Relaxed crystal structures

Ga2GeTe4 (Fd-3m), relaxed in r2SCAN+rVV10:
{"group": "Fd-3m", "origin": 2, "cell": {"a": 11.785}, "sites": [["Ga", "16c", 0, 0, 0], ["Ge", "8b", 0.375, 0.375, 0.375], ["Te", "32e", 0.2424, 0.2424, 0.2424]]}

Ga2GeTe4 (P-3m1), relaxed in r2SCAN+rVV10:
{"group": "P-3m1", "cell": {"a": 4.184, "c": 14.252}, "sites": [["Ge", "1b", 0, 0, 0.5], ["Ga", "2d", "1/3", "2/3", 0.2054], ["Te", "2d", "1/3", "2/3", 0.384], ["Te", "2d", "1/3", "2/3", 0.8783]]}

Ga2GeTe4 (P1), relaxed in r2SCAN+rVV10:
{"group": "P1", "cell": {"a": 7.294, "b": 7.31, "c": 14.054, "alpha": 85.03, "beta": 100.27, "gamma": 120.19}, "sites": [["Te", "1a", 0, 0, 0], ["Te", "1a", 0.316, 0.663, -0.0024], ["Te", "1a", 0.6421, 0.3172, -0.0013], ["Ga", "1a", 0.004, 0.3258, 0.0697], ["Ga", "1a", 0.6807, 0.665, 0.0643], ["Te", "1a", 0.4077, -0.0038, 0.2348], ["Te", "1a", 0.1013, 0.3186, 0.2595], ["Te", "1a", 0.7266, 0.6307, 0.2556], ["Ga", "1a", 0.7488, -0.0175, 0.3091], ["Ga", "1a", 0.1154, 0.6713, 0.309], ["Te", "1a", 0.8171, 0.0026, 0.5017], ["Te", "1a", 0.1298, 0.6326, 0.5005], ["Te", "1a", 0.4951, 0.3174, 0.4875], ["Ga", "1a", 0.1847, -0.002, 0.5567], ["Ga", "1a", 0.5007, 0.6363, 0.5531], ["Te", "1a", 0.2305, -0.0076, 0.7463], ["Te", "1a", 0.5651, 0.6638, 0.7458], ["Te", "1a", 0.8943, 0.3295, 0.7345], ["Ge", "1a", 0.6227, 0.0161, 0.8449], ["Ge", "1a", 0.2475, 0.3433, 0.8492], ["Ge", "1a", 0.9235, 0.6364, 0.8451]]}

Ga2GeTe4 (P1), relaxed in r2SCAN+rVV10:
{"group": "P1", "cell": {"a": 7.277, "b": 7.293, "c": 41.363, "alpha": 90.28, "beta": 90.19, "gamma": 120.29}, "sites": [["Te", "1a", 0, 0, 0], ["Te", "1a", 0.3212, 0.664, -0.001], ["Te", "1a", 0.6429, 0.3204, -0.0006], ["Ga", "1a", -0.0189, 0.3283, 0.023], ["Ga", "1a", 0.6616, 0.6672, 0.0224], ["Te", "1a", 0.3347, 0.0009, 0.0783], ["Te", "1a", 0.018, 0.3231, 0.0866], ["Te", "1a", 0.6428, 0.6322, 0.0861], ["Ga", "1a", 0.649, -0.0144, 0.1039], ["Ga", "1a", 0.0165, 0.6775, 0.1033], ["Te", "1a", 0.3347, 0.334, 0.1632], ["Te", "1a", 0.6511, 0.0159, 0.1681], ["Te", "1a", -0.0366, 0.645, 0.1673], ["Ga", "1a", 0.0029, 0.0135, 0.1859], ["Ga", "1a", 0.3139, 0.6503, 0.1865], ["Te", "1a", 0.6626, 0.3364, 0.2453], ["Te", "1a", -0.0291, -0.0362, 0.2499], ["Te", "1a", 0.3445, 0.6548, 0.2507], ["Ga", "1a", 0.3415, 0.006, 0.2683], ["Ga", "1a", -0.0215, 0.3158, 0.2689], ["Te", "1a", 0.6648, 0.6654, 0.3277], ["Te", "1a", 0.292, -0.0256, 0.3323], ["Te", "1a", -0.0173, 0.3465, 0.3331], ["Ga", "1a", 0.6439, -0.0192, 0.3513], ["Ga", "1a", 0.3345, 0.3443, 0.3508], ["Te", "1a", -0.0066, 0.6666, 0.4102], ["Te", "1a", 0.6752, -0.0144, 0.4155], ["Te", "1a", 0.3023, 0.2948, 0.4148], ["Ga", "1a", 0.3097, 0.6466, 0.4337], ["Ga", "1a", 0.6724, 0.3365, 0.4332], ["Te", "1a", -0.0047, -0.0044, 0.4924], ["Te", "1a", 0.314, 0.6772, 0.4979], ["Te", "1a", 0.6229, 0.305, 0.4973], ["Ga", "1a", -0.0248, 0.3114, 0.516], ["Ga", "1a", 0.6658, 0.6751, 0.5158], ["Te", "1a", 0.322, -0.0042, 0.5749], ["Te", "1a", 0.0061, 0.3159, 0.5801], ["Te", "1a", 0.6332, 0.6263, 0.5798], ["Ga", "1a", 0.6402, -0.021, 0.5983], ["Ga", "1a", 0.0025, 0.6655, 0.5984], ["Te", "1a", 0.3268, 0.3163, 0.6568], ["Te", "1a", 0.6451, 0.0019, 0.6626], ["Te", "1a", -0.0445, 0.6277, 0.6624], ["Ga", "1a", -0.0056, -0.0035, 0.6801], ["Ga", "1a", 0.3113, 0.6338, 0.6803], ["Te", "1a", 0.6443, 0.3302, 0.7406], ["Te", "1a", -0.0207, -0.0033, 0.7441], ["Te", "1a", 0.3126, 0.667, 0.7441], ["Ge", "1a", 0.333, 0.0266, 0.7791], ["Ge", "1a", -0.0386, 0.3379, 0.7778], ["Ge", "1a", 0.6452, 0.6479, 0.7771], ["Te", "1a", 0.6504, -0.0001, 0.8274], ["Te", "1a", -0.02, 0.663, 0.8273], ["Te", "1a", 0.317, 0.3323, 0.8273], ["Ge", "1a", -0.0097, 0.0053, 0.8629], ["Ge", "1a", 0.3167, 0.6841, 0.864], ["Ge", "1a", 0.6442, 0.3305, 0.863], ["Te", "1a", 0.3183, -0.0055, 0.9127], ["Te", "1a", -0.0144, 0.3323, 0.9125], ["Te", "1a", 0.6517, 0.6654, 0.9126], ["Ge", "1a", 0.6617, 0.002, 0.948], ["Ge", "1a", -0.0228, 0.6601, 0.9481], ["Ge", "1a", 0.3195, 0.3532, 0.9494]]}

Ga2GeTe4 (Pnma), relaxed in r2SCAN+rVV10:
{"group": "Pnma", "cell": {"a": 28.794, "b": 4.179, "c": 6.868}, "sites": [["Ge", "4c", 0.0544, 0.25, -0.0026], ["Ga", "4c", 0.1008, 0.75, 0.5722], ["Ga", "4c", 0.227, 0.25, 0.59], ["Te", "4c", 0.0162, 0.75, 0.7299], ["Te", "4c", 0.1105, 0.75, 0.2062], ["Te", "4c", 0.143, 0.25, 0.7471], ["Te", "4c", 0.2212, 0.25, 0.1986]]}

Ga2GeTe4 (P212121), relaxed in r2SCAN+rVV10:
{"group": "P2_12_12_1", "cell": {"a": 28.795, "b": 4.235, "c": 6.918}, "sites": [["Ge", "4a", 0.0588, 0.3123, 0.2947], ["Ga", "4a", 0.0981, 0.7618, 0.8431], ["Ga", "4a", 0.226, 0.2456, 0.8559], ["Te", "4a", 0.0158, 0.6443, 0.9843], ["Te", "4a", 0.1133, 0.763, 0.4801], ["Te", "4a", 0.1418, 0.2536, 1.0082], ["Te", "4a", 0.2231, 0.2536, 0.4648]]}

Ga2GeTe4 (Cm), relaxed in r2SCAN+rVV10:
{"group": "Cm", "cell": {"a": 16.144, "b": 4.113, "c": 6.689, "beta": 104.55}, "sites": [["Te", "2a", 0, 0, 0], ["Te", "2a", 0.0959, 0.5, 0.5562], ["Ga", "2a", 0.0991, 0.5, 0.9666], ["Ge", "2a", 0.2554, 0.5, 1.0858], ["Te", "2a", 0.2946, 0, 0.8773], ["Te", "2a", 0.3438, 0.5, 0.4625], ["Ga", "2a", 0.9957, 0, 0.4005]]}

Ga2GeTe4 (P1), relaxed in r2SCAN+rVV10:
{"group": "P1", "cell": {"a": 6.783, "b": 6.627, "c": 6.533, "alpha": 110.86, "beta": 120.77, "gamma": 60.81}, "sites": [["Ga", "1a", 0, 0.5, 0.25], ["Ga", "1a", 0.4958, 0.5017, 0.2398], ["Ge", "1a", 0.4772, 0.8952, 0.7691], ["Te", "1a", 0.1026, 0.858, 0.2999], ["Te", "1a", 0.3993, 0.1463, 0.2049], ["Te", "1a", 0.5864, 0.4711, 0.8749], ["Te", "1a", 0.9125, 0.521, 0.6034]]}

Ga2GeTe4 (C2), relaxed in r2SCAN+rVV10:
{"group": "C2", "cell": {"a": 8.375, "b": 10.446, "c": 6.481, "beta": 128.52}, "sites": [["Ga", "2a", 0, 0, 0], ["Ga", "2b", 0, 0.7545, 0.5], ["Ge", "2a", 0, 0.4747, 0], ["Te", "4c", 0.2387, 0.6529, 0.9834], ["Te", "4c", 0.2429, 0.8856, 0.4567]]}

Ga2GeTe4 (P21), relaxed in r2SCAN+rVV10:
{"group": "P2_1", "cell": {"a": 7.292, "b": 27.733, "c": 7.284, "beta": 120.17}, "sites": [["Te", "2a", 0.0074, -0.0001, 0.8477], ["Te", "2a", 0.6795, -0.0003, 0.1755], ["Te", "2a", 0.3318, 0, 0.4924], ["Ga", "2a", 0.3394, 0.0334, 0.8332], ["Ga", "2a", 0.6757, 0.0349, 0.5104], ["Te", "2a", 0.0097, 0.1181, 0.1811], ["Te", "2a", 0.3306, 0.1284, 0.8653], ["Te", "2a", 0.6415, 0.1299, 0.4919], ["Ga", "2a", -0.0048, 0.1548, 0.497], ["Ga", "2a", 0.6831, 0.1551, 0.864], ["Te", "2a", 0.015, 0.2509, 0.4985], ["Te", "2a", 0.6424, 0.2506, 0.8118], ["Te", "2a", 0.3268, 0.2426, 0.1789], ["Ga", "2a", 0.0088, 0.2784, 0.8462], ["Ga", "2a", 0.6466, 0.2764, 0.1653], ["Te", "2a", -0.0088, 0.3733, 0.8258], ["Te", "2a", 0.6579, 0.373, 0.1595], ["Te", "2a", 0.324, 0.3677, 0.4916], ["Ge", "2a", 0.0096, 0.4232, 0.4841], ["Ge", "2a", 0.6257, 0.4244, 0.8063], ["Ge", "2a", 0.3308, 0.4226, 0.1825]]}

Ga2GeTe4 (P1), relaxed in r2SCAN+rVV10:
{"group": "P1", "cell": {"a": 7.213, "b": 7.228, "c": 14.995, "alpha": 85.51, "beta": 85.58, "gamma": 119.96}, "sites": [["Te", "1a", 0, 0, 0], ["Te", "1a", 0.3561, 0.6337, 0.0007], ["Te", "1a", 0.7131, 0.3541, 0.0014], ["Ga", "1a", 0.9928, 0.303, 0.0843], ["Ga", "1a", 0.6688, 0.6418, 0.0822], ["Te", "1a", 0.9731, 0.2348, 0.2596], ["Te", "1a", 0.5912, 0.5455, 0.2582], ["Te", "1a", 0.2913, 0.921, 0.2296], ["Ga", "1a", 0.581, 0.8879, 0.3066], ["Ga", "1a", 0.9529, 0.5761, 0.3063], ["Te", "1a", 0.5231, 0.8566, 0.4849], ["Te", "1a", 0.8349, 0.4743, 0.483], ["Te", "1a", 0.2184, 0.1679, 0.4717], ["Ga", "1a", 0.8567, 0.8285, 0.5325], ["Ga", "1a", 0.1772, 0.4679, 0.5334], ["Ge", "1a", 0.7913, 0.7596, 0.6979], ["Ge", "1a", 0.1258, 0.4285, 0.6985], ["Te", "1a", 0.1157, 0.7518, 0.7636], ["Te", "1a", 0.7558, 0.0741, 0.7586], ["Te", "1a", 0.4378, 0.3928, 0.7619], ["Ge", "1a", 0.3798, 0.016, 0.9295]]}

Ga2GeTe4 (P21/m), relaxed in r2SCAN+rVV10:
{"group": "P2_1/m", "cell": {"a": 7.159, "b": 4.104, "c": 29.098, "beta": 95.48}, "sites": [["Ga", "2e", 0.0014, 0.25, 0.2373], ["Ga", "2e", 0.1364, 0.25, 0.6457], ["Ga", "2e", 0.3683, 0.25, 0.5324], ["Ga", "2e", 0.4893, 0.25, 0.7579], ["Ge", "2e", 0.5707, 0.25, 0.9683], ["Ge", "2e", 0.929, 0.25, 0.0317], ["Te", "2e", 0.0385, 0.25, 0.5579], ["Te", "2e", 0.0645, 0.25, 0.3258], ["Te", "2e", 0.219, 0.25, 0.9186], ["Te", "2e", 0.2809, 0.25, 0.0812], ["Te", "2e", 0.407, 0.25, 0.4418], ["Te", "2e", 0.4876, 0.25, 0.6711], ["Te", "2e", 0.6537, 0.25, 0.1974], ["Te", "2e", 0.8384, 0.25, 0.8022]]}
